Relaxed surfaces of LaPb3O4I (Cmcm)

Miller indices refer to the conventional cell with roughly a = 5.6 Å, b = 23.0 Å, c = 5.6 Å. A slab's termination, or an adsorbate's site, needn't be the most stable one. Unless it was free, the lattice is the bulk crystal's, which may come from another functional.

A (010) slab (2 I, 2 La, 8 O and 6 Pb atoms), relaxed in r2SCAN+rVV10:
18
Lattice="5.7506 0 0 0 5.7497 0 0 0 24.5021" pbc="T T F"
Pb 0 1.437 7.677
Pb 2.875 4.312 7.677
O 1.43 2.883 8.824
O 4.321 2.883 8.824
O 1.43 5.742 8.824
O 4.321 5.742 8.824
Pb 2.875 1.437 10.01
La 0 4.312 10.006
I 0 1.437 12.251
I 2.875 4.312 12.251
La 2.875 1.437 14.496
Pb 0 4.312 14.492
O 1.446 0.008 15.678
O 4.305 0.008 15.678
O 1.446 2.867 15.678
O 4.305 2.867 15.678
Pb 0 1.437 16.825
Pb 2.875 4.312 16.825

A (010) slab (4 I, 4 La, 16 O and 12 Pb atoms), relaxed in r2SCAN+rVV10 with the first 20 atoms held:
36
Lattice="5.7506 0 0 0 5.7497 0 0 0 35.7598" pbc="T T F"
I 0 1.437 12.251
I 2.875 4.312 12.251
La 2.875 1.437 14.406
Pb 0 4.312 14.395
O 1.445 0.007 15.559
O 4.305 0.007 15.559
O 1.445 2.868 15.559
O 4.305 2.868 15.559
Pb 0 1.437 16.682
Pb 2.875 4.312 16.679
Pb 2.875 1.437 19.081
Pb 0 4.312 19.078
O 1.445 2.882 20.201
O 4.305 2.882 20.201
O 1.445 5.742 20.201
O 4.305 5.742 20.201
Pb 0 1.437 21.365
La 2.875 4.312 21.354
I 2.875 1.437 23.508
I 0 4.312 23.509
Pb 0 1.437 7.677
Pb 2.875 4.312 7.677
O 1.43 2.883 8.824
O 4.321 2.883 8.824
O 1.43 5.742 8.824
O 4.321 5.742 8.824
Pb 2.875 1.437 10.01
La 0 4.312 10.006
La 0 1.437 25.754
Pb 2.875 4.312 25.75
O 1.43 0.008 26.936
O 4.321 0.008 26.936
O 1.43 2.867 26.936
O 4.321 2.867 26.936
Pb 2.875 1.437 28.083
Pb 0 4.312 28.083
